Relaxed structures: Fm-3m KCl(100) on P63/m Ba4Ta2O9(10-12)

6 cells of KCl(100) on 1 of Ba4Ta2O9(10-12), with [001] along [1-210]; the film is strained by +4.1% and −2.7% in the plane and +0.2% along its normal. The learned potential PET-MAD placed the film on the substrate, for up to three pairs of terminations. DFT then relaxed up to 6 Å on each side of the interface, with the rest of the substrate held and the rest of the film rigid, and the same atoms of each slab alone.

The interface (40 Ba, 36 Cl, 36 K, 90 O and 20 Ta atoms), relaxed in r2SCAN+rVV10:
222
Lattice="6.0694 0 0 0 19.4946 0 0 0 53.76" pbc="T T F"
O 4.5 13.931 6.839
O 1.426 13.905 7.079
Ba 5.959 11.847 7.216
O 2.521 4.77 7.451
O 3.032 11.537 7.554
Ba 0.054 4.116 7.718
Ta 3.052 13.55 7.911
Ba 6.067 14.868 8.999
O 3.103 15.148 9.038
O 4.731 5.743 9.145
O 4.849 10.043 9.115
Ta 3.057 4.817 9.216
Ba 0.118 7.956 9.213
O 4.273 2.997 9.251
O 4.564 12.77 9.32
Ba 3.032 17.584 9.354
Ta 3.229 10.985 9.479
O 1.551 3.26 9.569
O 1.829 12.606 9.579
O 1.95 9.626 9.812
O 2.658 0.627 9.934
O 1.849 6.119 9.877
Ba 0.109 0.886 10.093
O 0.983 17.024 10.573
Ta 3.06 2.307 10.781
Ba 0.125 11.456 11.143
O 3.339 4.318 11.34
O 3.597 11.309 11.338
O 4.389 17.189 11.364
Ba 0.031 4.678 11.545
Ba 3.094 14.105 11.518
O 5.83 14.657 11.724
O 4.569 1.749 11.775
Ba 3.017 7.457 11.808
O 5.707 7.683 11.795
O 1.679 2.214 12.099
Ta 6.044 16.646 12.162
O 0.415 18.24 13.119
O 1.214 12.793 13.255
O 1.459 15.666 13.42
Ba 3.035 17.966 13.425
O 1.169 6.045 13.618
O 1.63 8.801 13.6
Ba 0 1.244 13.73
Ta 0 7.841 13.667
Ba 3.035 10.991 13.73
Ta 0 14.141 13.794
O 4.9 15.937 13.843
O 4.439 13.181 13.861
Ba 3.035 4.017 14.035
O 4.61 6.316 14.041
O 4.855 9.189 14.206
O 5.654 3.742 14.342
O 4.249 0.058 15.168
Ta 0 5.339 15.269
Ba 3.035 14.709 15.511
O 0.415 14.316 15.632
O 0.29 7.408 15.746
O 1.405 0.446 15.774
Ba 3.035 7.535 15.944
Ba 0 17.282 15.944
O 1.63 4.876 16.113
O 2.745 17.409 16.141
O 2.619 10.501 16.255
Ba 0 10.108 16.377
Ta 3.035 19.478 16.618
O 4.855 5.264 16.719
O 3.45 1.58 17.546
O 4.249 15.628 17.681
O 4.494 18.501 17.847
Ba 0 1.306 17.852
O 4.204 8.88 18.044
O 4.665 11.636 18.027
Ta 3.035 10.676 18.093
Ba 3.035 4.078 18.157
Ba 0 13.826 18.157
Ta 3.035 16.976 18.221
O 1.405 16.016 18.287
O 1.866 18.771 18.27
Ba 0 6.851 18.462
O 1.576 9.151 18.467
O 1.82 12.024 18.633
O 2.619 6.576 18.768
O 1.214 2.892 19.595
Ta 3.035 8.173 19.696
Ba 0 17.543 19.937
O 3.45 17.15 20.059
O 4.439 3.28 20.201
O 3.325 10.243 20.173
Ba 3.035 0.622 20.37
Ba 0 10.369 20.37
O 4.665 7.711 20.54
O 5.779 0.748 20.568
O 5.654 13.336 20.682
Ba 3.035 12.942 20.803
Ta 0 2.818 21.044
O 1.82 8.099 21.146
O 0.415 4.415 21.972
O 1.214 18.462 22.108
O 1.459 1.841 22.273
Ba 3.035 4.14 22.279
O 1.169 11.714 22.471
Ta 0 13.51 22.52
O 1.63 14.47 22.453
Ta 0 0.315 22.647
Ba 0 6.913 22.584
Ba 3.035 16.66 22.584
O 4.9 2.111 22.696
O 4.439 18.85 22.714
Ba 3.035 9.686 22.889
O 4.61 11.985 22.894
O 4.855 14.858 23.059
O 5.654 9.411 23.195
O 4.024 6.064 23.991
Ta 0 10.995 24.132
Ba 3.032 0.783 24.44
O 0.389 0.469 24.495
O 0.289 13.054 24.57
Ba 3.051 13.245 24.729
Ba 0.034 3.456 24.759
O 1.226 6.176 24.753
O 2.783 3.739 24.942
O 1.6 10.479 25.018
Ba 6.054 16.005 25.071
O 2.503 16.865 25.074
Ta 2.929 5.782 25.489
O 4.808 10.891 25.534
O 4.461 2.044 26.455
O 3.242 7.359 26.54
O 4.463 4.863 26.662
Ba 5.941 7.028 26.709
O 4.222 14.79 26.709
O 4.684 17.464 26.807
Ta 2.971 16.633 26.901
O 1.574 2.125 26.958
Ta 3.098 3.236 27.02
O 1.601 15.056 26.966
Ba 6.05 0.054 27.065
O 1.78 4.897 27.115
Ba 3.034 9.961 27.084
O 2.72 12.44 27.223
Ba 0.013 12.683 27.217
O 1.798 17.882 27.669
Ta 3.022 13.993 28.314
Ba 0.055 3.522 28.599
Cl 0.064 9.747 28.587
Ba 5.955 15.946 28.849
O 3.507 3.343 28.858
O 3.269 15.956 28.887
K 2.907 5.913 29.174
O 4.556 13.512 29.285
O 1.559 13.758 29.442
Cl 5.842 6.381 29.901
K 2.404 18.121 30.184
Cl 5.307 19.204 30.166
K 0.201 12.493 31.088
K 3.892 2.269 31.278
K 5.201 8.92 31.395
Cl 0.921 3.021 31.5
K 3.281 14.556 31.488
Cl 3.267 11.151 31.638
Cl 0.425 15.846 31.84
Cl 4.292 2.259 34.425
Cl 4.548 8.657 34.41
K 4.477 18.429 34.376
K 1.261 2.329 34.457
K 4.492 5.447 34.499
Cl 1.455 5.729 34.544
K 4.062 11.96 34.523
Cl 1.002 12.073 34.457
Cl 4.056 15.138 34.531
Cl 1.44 18.622 34.515
K 1.513 8.871 34.566
K 1.051 15.365 34.645
Cl 1.298 2.282 37.609
K 4.333 2.282 37.609
K 1.298 5.531 37.609
Cl 4.333 5.531 37.609
Cl 1.298 8.78 37.609
K 4.333 8.78 37.609
K 1.298 12.029 37.609
Cl 4.333 12.029 37.609
Cl 1.298 15.278 37.609
K 4.333 15.278 37.609
K 1.298 18.527 37.609
Cl 4.333 18.527 37.609
K 1.298 2.282 40.734
Cl 4.333 2.282 40.734
Cl 1.298 5.531 40.734
K 4.333 5.531 40.734
K 1.298 8.78 40.734
Cl 4.333 8.78 40.734
Cl 1.298 12.029 40.734
K 4.333 12.029 40.734
K 1.298 15.278 40.734
Cl 4.333 15.278 40.734
Cl 1.298 18.527 40.734
K 4.333 18.527 40.734
Cl 1.304 2.283 43.857
K 4.34 2.29 43.857
K 1.306 5.539 43.857
Cl 4.339 5.532 43.857
Cl 1.304 8.781 43.857
K 4.34 8.788 43.857
K 1.306 12.037 43.857
Cl 4.339 12.03 43.857
Cl 1.304 15.28 43.857
K 4.34 15.286 43.857
K 1.306 18.535 43.857
Cl 4.339 18.529 43.857
K 1.301 2.286 46.946
K 4.335 5.535 46.946
K 1.301 8.784 46.946
K 4.335 12.033 46.946
K 1.301 15.282 46.946
K 4.335 18.532 46.946
Cl 4.335 2.285 46.974
Cl 1.3 5.534 46.974
Cl 4.335 8.783 46.974
Cl 1.3 12.032 46.974
Cl 4.335 15.281 46.974
Cl 1.3 18.53 46.974

The strained slab of Fm-3m KCl(100) alone (36 Cl and 36 K atoms), relaxed in r2SCAN+rVV10:
72
Lattice="6.0694 0 0 0 19.4946 0 0 0 28.8" pbc="T T F"
Cl 1.22 2.39 6.598
K 4.255 2.39 6.628
K 1.22 5.639 6.628
Cl 4.255 5.639 6.598
Cl 1.22 8.888 6.598
K 4.255 8.888 6.628
K 1.22 12.137 6.628
Cl 4.255 12.137 6.598
Cl 1.22 15.386 6.598
K 4.255 15.386 6.628
K 1.22 18.635 6.628
Cl 4.255 18.636 6.598
K 1.219 2.386 9.715
Cl 4.253 2.386 9.716
Cl 1.218 5.635 9.716
K 4.254 5.635 9.715
K 1.219 8.884 9.715
Cl 4.253 8.884 9.716
Cl 1.218 12.133 9.716
K 4.254 12.133 9.715
K 1.219 15.382 9.715
Cl 4.253 15.382 9.716
Cl 1.218 18.631 9.716
K 4.254 18.631 9.715
Cl 1.218 2.384 12.836
K 4.252 2.384 12.836
K 1.218 5.633 12.836
Cl 4.252 5.633 12.836
Cl 1.218 8.882 12.836
K 4.252 8.882 12.836
K 1.218 12.131 12.836
Cl 4.252 12.131 12.836
Cl 1.218 15.38 12.836
K 4.252 15.38 12.836
K 1.218 18.63 12.836
Cl 4.252 18.63 12.836
K 1.218 2.384 15.961
Cl 4.252 2.384 15.961
Cl 1.218 5.633 15.961
K 4.252 5.633 15.961
K 1.218 8.882 15.961
Cl 4.252 8.882 15.961
Cl 1.218 12.131 15.961
K 4.252 12.131 15.961
K 1.218 15.38 15.961
Cl 4.252 15.38 15.961
Cl 1.218 18.63 15.961
K 4.252 18.63 15.961
Cl 1.224 2.385 19.084
K 4.26 2.392 19.084
K 1.225 5.641 19.084
Cl 4.259 5.634 19.084
Cl 1.224 8.883 19.084
K 4.26 8.89 19.084
K 1.225 12.139 19.084
Cl 4.259 12.133 19.084
Cl 1.224 15.382 19.084
K 4.26 15.388 19.084
K 1.225 18.637 19.084
Cl 4.259 18.631 19.084
K 1.22 2.388 22.173
Cl 4.255 2.387 22.202
Cl 1.22 5.636 22.202
K 4.255 5.637 22.173
K 1.22 8.886 22.173
Cl 4.255 8.885 22.202
Cl 1.22 12.134 22.202
K 4.255 12.136 22.173
K 1.22 15.385 22.173
Cl 4.255 15.383 22.202
Cl 1.22 18.632 22.202
K 4.255 18.634 22.173
